Relaxed structures from a DFT study of H at the asymmetric 52.2° grain boundary (3 -4 0)/(2 -11 10) (Σ75) in bcc Mo

They can include metastable forms and reference structures, such as a clean host or a free molecule. Learned potentials proposed many of the starting structures, and made any amorphous part.

A form of the boundary (H16Mo294), relaxed in r2SCAN:
310
Lattice="9.4523 0 0.0025 -3.1508 15.7539 0.0017 2.7491 -0.9157 31.5395" pbc="T T T"
Mo -1.575 7.877 0
Mo 1.574 7.876 0.004
Mo 0.025 5.673 0.316
Mo 3.175 5.679 0.311
Mo 6.323 5.673 0.308
Mo 1.606 3.471 0.625
Mo 4.756 3.471 0.62
Mo 7.907 3.468 0.625
Mo 0.012 1.254 0.936
Mo 3.166 1.253 0.942
Mo 6.313 1.252 0.938
Mo -1.591 14.806 1.264
Mo 1.558 14.806 1.27
Mo 4.706 14.804 1.264
Mo -0.035 12.616 1.58
Mo 3.112 12.606 1.585
Mo 6.266 12.612 1.581
Mo -1.613 10.401 1.888
Mo 1.542 10.396 1.903
Mo 4.69 10.404 1.895
Mo 0.002 8.18 2.207
Mo 3.149 8.182 2.221
Mo 6.288 8.179 2.206
Mo 1.609 5.983 2.541
Mo 4.757 5.991 2.534
Mo 7.912 5.984 2.531
Mo 0.051 3.792 2.826
Mo 3.199 3.804 2.819
Mo 6.351 3.804 2.82
Mo 1.61 1.571 3.114
Mo 4.761 1.577 3.119
Mo 7.905 1.567 3.118
Mo -0.023 15.106 3.501
Mo 3.111 15.104 3.498
Mo 6.266 15.108 3.477
Mo -1.637 12.937 3.79
Mo 1.508 12.944 3.808
Mo 4.66 12.94 3.788
Mo 3.077 10.726 4.09
Mo 6.222 10.742 4.07
Mo -0.073 10.751 4.06
Mo 1.594 8.472 4.415
Mo 4.695 8.501 4.419
Mo 7.842 8.484 4.356
Mo 0.071 6.255 4.792
Mo 3.221 6.284 4.799
Mo 6.374 6.271 4.783
Mo 1.69 4.109 5.048
Mo 4.845 4.133 5.034
Mo 7.999 4.114 5.041
Mo 0.098 1.877 5.217
Mo 3.26 1.898 5.221
Mo 6.39 1.888 5.218
Mo -1.669 15.42 5.697
Mo 4.649 15.38 5.701
Mo 1.541 15.429 5.758
Mo -0.183 13.238 6.123
Mo 2.952 13.243 6.078
Mo 6.141 13.294 6.078
Mo 1.392 11.039 6.225
Mo 4.556 11.125 6.234
Mo 7.68 11.091 6.233
Mo -0.111 8.803 6.345
Mo 6.235 8.791 6.46
Mo 3.156 8.811 6.614
H -0.119 14.908 7.03
Mo 4.907 6.598 7.057
Mo 8.012 6.609 7.13
Mo 1.82 6.465 7.202
Mo 1.9 1.985 7.315
Mo 8.099 1.972 7.276
Mo 0.259 4.185 7.288
Mo 3.432 4.317 7.26
Mo 6.592 4.382 7.28
Mo 5.038 2.189 7.379
H 0.99 0.172 7.536
H 7.493 0.18 7.554
H 4.757 0.233 7.726
H 0.145 5.949 8.134
Mo 1.082 8.933 8.445
Mo 7.832 9.525 8.482
Mo 5.212 10.214 8.505
Mo 2.633 11.102 8.49
Mo 4.172 13.284 8.548
H 7.308 7.585 8.643
Mo -0.066 11.761 8.554
Mo 6.764 12.447 8.554
H 2.561 7.569 8.664
Mo 1.499 13.973 8.654
Mo -1.198 14.752 8.716
H 5.325 7.108 8.924
Mo 5.651 15.47 8.88
Mo 6.116 0.432 9.123
Mo 3.407 1.162 9.354
Mo 0.664 2.02 9.494
Mo 7.539 2.807 9.543
Mo 4.925 3.475 9.62
Mo 2.284 4.17 9.626
Mo 9.11 4.973 9.765
Mo 6.51 5.682 9.78
Mo 3.895 6.335 9.861
Mo 1.375 7.059 10.198
Mo 8.254 7.801 10.305
Mo 5.598 8.558 10.388
Mo 3.043 9.323 10.514
Mo 0.417 10.095 10.653
Mo 7.242 10.798 10.701
Mo 4.618 11.549 10.734
Mo 1.987 12.306 10.812
Mo -0.661 13.009 10.886
Mo 6.168 13.741 10.954
Mo 3.529 14.469 11.067
Mo 0.86 15.167 11.196
Mo 1.356 0.149 11.342
Mo 8.169 0.885 11.44
Mo 5.543 1.622 11.555
Mo 2.896 2.359 11.676
Mo 9.716 3.118 11.801
Mo 7.084 3.854 11.879
Mo 4.459 4.592 11.948
Mo 1.853 5.296 12.093
Mo 8.688 6.039 12.221
Mo 6.075 6.768 12.297
Mo 3.469 7.507 12.417
Mo 0.866 8.255 12.567
Mo 7.703 9 12.663
Mo 5.102 9.735 12.751
Mo 2.497 10.48 12.851
Mo -0.145 11.229 12.958
Mo 6.673 11.966 13.038
Mo 4.052 12.691 13.121
Mo 1.419 13.418 13.223
Mo -1.225 14.156 13.327
Mo 5.588 14.881 13.433
Mo 6.099 -0.148 13.538
Mo 3.466 0.584 13.652
Mo 10.277 1.317 13.764
Mo 7.638 2.052 13.872
Mo 5.011 2.788 13.976
Mo 2.394 3.524 14.081
Mo 9.208 4.26 14.193
Mo 6.582 4.997 14.288
Mo 3.979 5.733 14.393
Mo 1.367 6.47 14.517
Mo 8.194 7.208 14.624
Mo 5.58 7.949 14.726
Mo 2.979 8.692 14.831
Mo 0.359 9.433 14.948
Mo 7.18 10.171 15.053
Mo 4.562 10.909 15.152
Mo 1.944 11.645 15.252
Mo -0.688 12.378 15.352
Mo 6.132 13.11 15.452
Mo 3.501 13.841 15.557
Mo 0.867 14.571 15.664
Mo 1.379 -0.455 15.769
Mo 8.192 0.273 15.875
Mo 5.558 1.002 15.981
Mo 2.927 1.733 16.087
Mo 9.747 2.465 16.187
Mo 7.115 3.198 16.287
Mo 4.497 3.934 16.387
Mo 1.879 4.672 16.485
Mo 8.7 5.41 16.591
Mo 6.08 6.151 16.708
Mo 3.479 6.894 16.813
Mo 0.865 7.635 16.915
Mo 7.692 8.373 17.022
Mo 5.08 9.111 17.146
Mo 2.477 9.846 17.251
Mo -0.149 10.583 17.346
Mo 6.665 11.319 17.458
Mo 4.048 12.056 17.562
Mo 1.421 12.791 17.667
Mo -1.218 13.526 17.775
Mo 5.593 14.259 17.887
Mo 2.96 14.992 18.001
Mo 3.471 -0.037 18.105
Mo 10.284 0.687 18.212
Mo 7.64 1.425 18.316
Mo 5.007 2.152 18.418
Mo 2.386 2.877 18.501
Mo 9.204 3.614 18.581
Mo 6.562 4.363 18.688
Mo 3.957 5.108 18.788
Mo 1.356 5.844 18.876
Mo 8.193 6.588 18.972
Mo 5.59 7.336 19.122
Mo 2.984 8.075 19.242
Mo 0.371 8.804 19.317
Mo 7.206 9.547 19.446
Mo 4.6 10.252 19.591
Mo 1.975 10.989 19.66
Mo -0.657 11.725 19.738
Mo 6.163 12.484 19.863
Mo 3.516 13.222 19.984
Mo 0.89 13.959 20.098
Mo 7.703 14.694 20.197
Mo 8.199 -0.324 20.342
Mo 5.53 0.374 20.472
Mo 2.891 1.103 20.585
Mo 9.72 1.835 20.653
Mo 7.072 2.538 20.727
Mo 4.441 3.294 20.805
Mo 1.817 4.045 20.838
Mo 8.642 4.748 20.886
Mo 6.016 5.52 21.025
Mo 3.461 6.285 21.151
Mo 0.805 7.042 21.233
Mo 7.684 7.784 21.341
Mo 5.164 8.508 21.678
Mo 2.549 9.161 21.759
Mo -0.051 9.87 21.774
Mo 6.775 10.673 21.913
Mo 4.134 11.368 21.919
Mo 1.52 12.037 21.996
Mo 8.395 12.823 22.045
Mo 5.652 13.681 22.185
Mo 2.943 14.411 22.416
H 3.734 7.735 22.615
Mo 3.408 -0.627 22.659
Mo 10.257 0.091 22.823
Mo 7.56 0.87 22.885
H 1.751 7.259 22.896
H 6.498 7.274 22.875
Mo 4.887 1.56 22.991
Mo 2.295 2.396 22.985
Mo 9.125 3.083 22.985
Mo 6.426 3.741 23.049
Mo 3.847 4.629 23.033
Mo 1.227 5.319 23.056
Mo 7.977 5.91 23.094
H 8.914 8.895 23.405
H 4.302 14.61 23.813
H 1.566 14.664 23.985
H 8.068 14.671 24.003
Mo 4.021 12.654 24.16
Mo 7.159 12.858 24.224
Mo 7.239 8.378 24.337
Mo 2.467 10.461 24.259
Mo 5.627 10.526 24.278
Mo 8.8 10.658 24.251
Mo 0.96 12.872 24.263
Mo 1.047 8.234 24.409
H 9.178 -0.064 24.509
Mo 4.152 8.246 24.482
Mo 5.903 6.032 24.925
Mo 2.824 6.053 25.079
Mo 9.17 6.04 25.194
Mo 4.503 3.719 25.305
Mo 1.379 3.753 25.306
Mo 7.667 3.804 25.314
Mo 9.242 1.606 25.416
Mo 2.918 1.55 25.461
Mo 6.106 1.6 25.461
Mo 7.518 -0.585 25.781
Mo 10.728 -0.577 25.842
Mo 4.41 -0.536 25.838
Mo 5.799 12.945 26.318
Mo 2.669 12.955 26.321
Mo 8.961 12.966 26.322
Mo 1.06 10.73 26.498
Mo 4.214 10.71 26.505
Mo 7.369 10.734 26.491
Mo 5.838 8.559 26.74
Mo 8.988 8.588 26.747
Mo 2.685 8.573 26.756
Mo 4.364 6.343 27.12
Mo 7.465 6.372 27.124
Mo 1.217 6.359 27.182
Mo 5.982 4.117 27.449
Mo 2.837 4.101 27.469
Mo 9.132 4.092 27.479
Mo 7.551 1.899 27.731
Mo 10.696 1.906 27.749
Mo 4.398 1.903 27.751
Mo 5.948 -0.261 28.041
Mo 9.082 -0.263 28.038
Mo 2.793 -0.265 28.062
Mo 1.154 13.276 28.421
Mo 4.298 13.266 28.42
Mo 7.449 13.273 28.425
Mo 2.708 11.039 28.719
Mo 5.86 11.039 28.72
Mo 9.008 11.051 28.713
Mo 1.147 8.859 29.008
Mo 4.302 8.853 29.005
Mo 7.449 8.86 28.998
Mo 2.771 6.664 29.333
Mo 5.91 6.662 29.318
Mo 9.057 6.664 29.332
Mo 4.369 4.439 29.644
Mo 7.517 4.447 29.636
Mo 10.672 4.443 29.651
Mo 2.793 2.232 29.957
Mo 5.947 2.237 29.954
Mo 9.094 2.227 29.959
Mo 4.353 0.039 30.275
Mo 7.501 0.037 30.268
Mo 10.65 0.037 30.275
Mo 2.746 13.591 30.601
Mo 5.893 13.59 30.597
Mo 9.047 13.589 30.603
Mo 1.152 11.375 30.914
Mo 4.303 11.372 30.919
Mo 7.453 11.373 30.914
Mo 2.736 9.17 31.231
Mo 5.884 9.165 31.228
Mo 9.034 9.17 31.223
Mo 7.485 6.967 31.535

A form of the boundary (H16Mo294), relaxed in r2SCAN:
310
Lattice="9.4523 0 0 -3.1508 15.7539 0.006 2.7426 -0.9312 31.5415" pbc="T T T"
Mo -1.575 7.877 0
Mo 1.574 7.876 0.004
Mo 0.025 5.673 0.316
Mo 3.175 5.679 0.311
Mo 6.323 5.673 0.308
Mo 1.606 3.471 0.625
Mo 4.756 3.471 0.62
Mo 7.907 3.469 0.625
Mo 0.012 1.254 0.937
Mo 3.166 1.253 0.941
Mo 6.313 1.253 0.938
Mo -1.591 14.806 1.264
Mo 1.558 14.806 1.271
Mo 4.706 14.804 1.263
Mo -0.036 12.616 1.579
Mo 3.112 12.606 1.585
Mo 6.265 12.612 1.58
Mo -1.613 10.4 1.888
Mo 1.541 10.396 1.903
Mo 4.69 10.404 1.895
Mo 0.002 8.18 2.208
Mo 3.148 8.182 2.222
Mo 6.288 8.179 2.206
Mo 1.609 5.983 2.542
Mo 4.757 5.991 2.534
Mo 7.911 5.984 2.532
Mo 0.051 3.792 2.826
Mo 3.199 3.804 2.82
Mo 6.351 3.804 2.821
Mo 1.612 1.572 3.113
Mo 4.762 1.577 3.119
Mo 7.906 1.567 3.118
Mo -0.022 15.105 3.5
Mo 3.114 15.104 3.497
Mo 6.269 15.107 3.478
Mo -1.637 12.934 3.787
Mo 1.508 12.945 3.807
Mo 4.661 12.939 3.787
Mo 3.076 10.727 4.09
Mo 6.222 10.743 4.07
Mo -0.075 10.752 4.06
Mo 1.593 8.473 4.416
Mo 4.694 8.501 4.419
Mo 7.842 8.484 4.357
Mo 0.071 6.255 4.793
Mo 3.22 6.284 4.799
Mo 6.374 6.271 4.783
Mo 1.691 4.106 5.049
Mo 4.844 4.132 5.035
Mo 7.999 4.113 5.041
Mo 0.098 1.876 5.216
Mo 3.259 1.892 5.222
Mo 6.39 1.888 5.218
Mo -1.668 15.418 5.683
Mo 4.651 15.378 5.701
Mo 1.544 15.432 5.758
Mo -0.185 13.243 6.122
Mo 2.957 13.243 6.077
Mo 6.144 13.297 6.081
Mo 1.39 11.043 6.226
Mo 4.556 11.126 6.235
Mo 7.681 11.092 6.233
Mo -0.113 8.806 6.347
Mo 6.232 8.792 6.459
Mo 3.151 8.813 6.614
Mo 4.905 6.598 7.057
Mo 8.012 6.608 7.132
Mo 1.818 6.465 7.201
H 0.126 14.755 7.247
Mo 1.898 1.973 7.316
Mo 8.098 1.974 7.276
Mo 0.258 4.183 7.288
Mo 3.43 4.318 7.26
Mo 6.591 4.383 7.281
Mo 5.037 2.19 7.379
H 1.041 0.162 7.515
H 7.491 0.183 7.549
H 4.798 0.255 7.698
H 0.143 5.946 8.136
Mo 1.078 8.928 8.447
Mo 7.823 9.517 8.484
Mo 5.203 10.207 8.506
Mo 2.624 11.101 8.491
Mo 4.166 13.28 8.548
H 7.308 7.577 8.643
Mo -0.075 11.746 8.555
Mo 6.757 12.44 8.556
Mo 1.485 13.981 8.646
H 2.557 7.565 8.669
Mo -1.209 14.743 8.728
H 5.319 7.105 8.926
Mo 5.642 15.47 8.879
Mo 6.109 0.434 9.125
Mo 3.4 1.162 9.36
Mo 0.658 2.014 9.494
Mo 7.533 2.802 9.544
Mo 4.919 3.471 9.621
Mo 2.279 4.164 9.626
Mo 9.104 4.967 9.765
Mo 6.504 5.678 9.78
Mo 3.889 6.33 9.862
Mo 1.368 7.052 10.199
Mo 8.247 7.795 10.308
Mo 5.591 8.553 10.39
Mo 3.036 9.318 10.515
Mo 0.41 10.088 10.654
Mo 7.233 10.792 10.702
Mo 4.61 11.543 10.735
Mo 1.979 12.299 10.813
Mo -0.669 13.001 10.888
Mo 6.158 13.735 10.956
Mo 3.521 14.463 11.066
Mo 0.853 15.162 11.199
Mo 1.348 0.142 11.342
Mo 8.162 0.879 11.442
Mo 5.537 1.617 11.557
Mo 2.889 2.354 11.678
Mo 9.71 3.112 11.802
Mo 7.077 3.85 11.881
Mo 4.453 4.586 11.95
Mo 1.846 5.291 12.094
Mo 8.682 6.034 12.223
Mo 6.068 6.763 12.299
Mo 3.462 7.501 12.419
Mo 0.859 8.25 12.568
Mo 7.696 8.994 12.665
Mo 5.094 9.73 12.752
Mo 2.489 10.475 12.852
Mo -0.154 11.224 12.959
Mo 6.665 11.961 13.04
Mo 4.044 12.686 13.122
Mo 1.411 13.413 13.224
Mo -1.233 14.151 13.328
Mo 5.579 14.875 13.434
Mo 6.092 -0.154 13.539
Mo 3.459 0.579 13.654
Mo 10.27 1.312 13.765
Mo 7.631 2.047 13.874
Mo 5.004 2.783 13.978
Mo 2.386 3.52 14.083
Mo 9.201 4.255 14.194
Mo 6.576 4.992 14.29
Mo 3.972 5.728 14.394
Mo 1.359 6.465 14.518
Mo 8.187 7.203 14.625
Mo 5.573 7.945 14.728
Mo 2.971 8.687 14.833
Mo 0.351 9.429 14.95
Mo 7.172 10.167 15.055
Mo 4.554 10.905 15.154
Mo 1.936 11.641 15.253
Mo -0.696 12.374 15.354
Mo 6.124 13.106 15.453
Mo 3.493 13.837 15.559
Mo 0.86 14.566 15.665
Mo 1.371 -0.46 15.771
Mo 8.184 0.269 15.877
Mo 5.551 0.998 15.983
Mo 2.92 1.729 16.089
Mo 9.74 2.461 16.188
Mo 7.108 3.194 16.289
Mo 4.49 3.93 16.388
Mo 1.872 4.668 16.487
Mo 8.693 5.406 16.592
Mo 6.073 6.148 16.709
Mo 3.471 6.89 16.814
Mo 0.857 7.631 16.917
Mo 7.685 8.369 17.024
Mo 5.072 9.107 17.148
Mo 2.468 9.843 17.252
Mo -0.157 10.579 17.347
Mo 6.658 11.315 17.459
Mo 4.04 12.052 17.564
Mo 1.413 12.788 17.668
Mo -1.226 13.523 17.776
Mo 5.585 14.256 17.888
Mo 2.952 14.989 18.003
Mo 3.465 -0.04 18.108
Mo 10.277 0.684 18.214
Mo 7.633 1.422 18.318
Mo 5 2.149 18.42
Mo 2.379 2.874 18.502
Mo 9.198 3.611 18.583
Mo 6.555 4.36 18.69
Mo 3.95 5.105 18.789
Mo 1.348 5.841 18.877
Mo 8.185 6.585 18.974
Mo 5.582 7.333 19.123
Mo 2.976 8.072 19.243
Mo 0.362 8.801 19.319
Mo 7.198 9.544 19.448
Mo 4.591 10.248 19.592
Mo 1.967 10.985 19.661
Mo -0.666 11.723 19.74
Mo 6.155 12.481 19.864
Mo 3.507 13.218 19.984
Mo 0.882 13.956 20.1
Mo 7.696 14.692 20.2
Mo 8.191 -0.327 20.343
Mo 5.523 0.372 20.476
Mo 2.886 1.1 20.585
Mo 9.713 1.833 20.654
Mo 7.065 2.536 20.729
Mo 4.434 3.292 20.807
Mo 1.811 4.043 20.839
Mo 8.634 4.746 20.888
Mo 6.008 5.517 21.027
Mo 3.453 6.282 21.152
Mo 0.797 7.039 21.234
Mo 7.676 7.783 21.343
Mo 5.155 8.505 21.68
Mo 2.54 9.157 21.761
Mo -0.06 9.868 21.777
Mo 6.765 10.67 21.916
Mo 4.125 11.364 21.921
Mo 1.511 12.032 21.997
Mo 8.386 12.821 22.047
Mo 5.644 13.673 22.181
Mo 2.935 14.401 22.417
H 3.725 7.73 22.616
Mo 3.402 -0.635 22.663
Mo 10.253 0.092 22.814
Mo 7.559 0.854 22.896
H 1.736 7.258 22.899
H 6.487 7.27 22.873
Mo 4.878 1.555 22.994
Mo 2.287 2.395 22.986
Mo 9.119 3.088 22.986
Mo 3.841 4.628 23.036
Mo 6.42 3.734 23.051
Mo 1.221 5.318 23.058
Mo 7.966 5.907 23.095
H 8.901 8.888 23.406
H 4.246 14.58 23.844
H 1.553 14.652 23.993
H 8.003 14.673 24.027
Mo 4.006 12.645 24.163
Mo 7.146 12.861 24.226
H 8.918 0.079 24.294
Mo 7.226 8.37 24.341
Mo 2.453 10.452 24.26
Mo 5.614 10.517 24.281
Mo 8.786 10.652 24.254
Mo 0.946 12.86 24.266
Mo 1.032 8.227 24.41
Mo 4.139 8.237 24.485
Mo 5.893 6.022 24.928
Mo 2.812 6.043 25.083
Mo 9.157 6.029 25.195
Mo 1.363 3.742 25.309
Mo 4.488 3.709 25.306
Mo 7.654 3.792 25.315
Mo 9.229 1.592 25.42
Mo 2.9 1.538 25.461
Mo 6.087 1.591 25.465
Mo 7.5 -0.597 25.784
Mo 4.393 -0.544 25.841
Mo 10.712 -0.583 25.859
Mo 2.654 12.947 26.324
Mo 5.785 12.943 26.32
Mo 8.946 12.959 26.326
Mo 1.045 10.721 26.501
Mo 4.2 10.703 26.507
Mo 7.353 10.729 26.492
Mo 5.824 8.551 26.743
Mo 8.973 8.58 26.749
Mo 2.67 8.564 26.759
Mo 4.35 6.334 27.123
Mo 7.451 6.362 27.126
Mo 1.202 6.351 27.185
Mo 2.822 4.091 27.472
Mo 5.968 4.108 27.452
Mo 9.119 4.082 27.482
Mo 7.536 1.89 27.734
Mo 4.383 1.895 27.755
Mo 10.681 1.901 27.755
Mo 5.93 -0.269 28.044
Mo 9.066 -0.27 28.042
Mo 2.775 -0.272 28.064
Mo 1.138 13.268 28.424
Mo 4.282 13.258 28.423
Mo 7.432 13.262 28.429
Mo 2.693 11.03 28.721
Mo 5.845 11.031 28.722
Mo 8.993 11.042 28.716
Mo 4.287 8.844 29.008
Mo 1.133 8.85 29.01
Mo 7.435 8.852 29
Mo 2.756 6.656 29.336
Mo 5.895 6.653 29.32
Mo 9.042 6.655 29.334
Mo 4.354 4.431 29.647
Mo 7.502 4.438 29.639
Mo 10.657 4.435 29.654
Mo 2.779 2.222 29.962
Mo 5.932 2.228 29.957
Mo 9.08 2.219 29.963
Mo 4.338 0.031 30.278
Mo 7.486 0.029 30.271
Mo 10.635 0.029 30.278
Mo 2.731 13.582 30.604
Mo 5.878 13.581 30.601
Mo 9.032 13.581 30.605
Mo 1.137 11.366 30.917
Mo 4.288 11.363 30.921
Mo 7.438 11.363 30.917
Mo 2.721 9.161 31.234
Mo 5.869 9.156 31.231
Mo 9.019 9.161 31.226
Mo 7.47 6.959 31.538
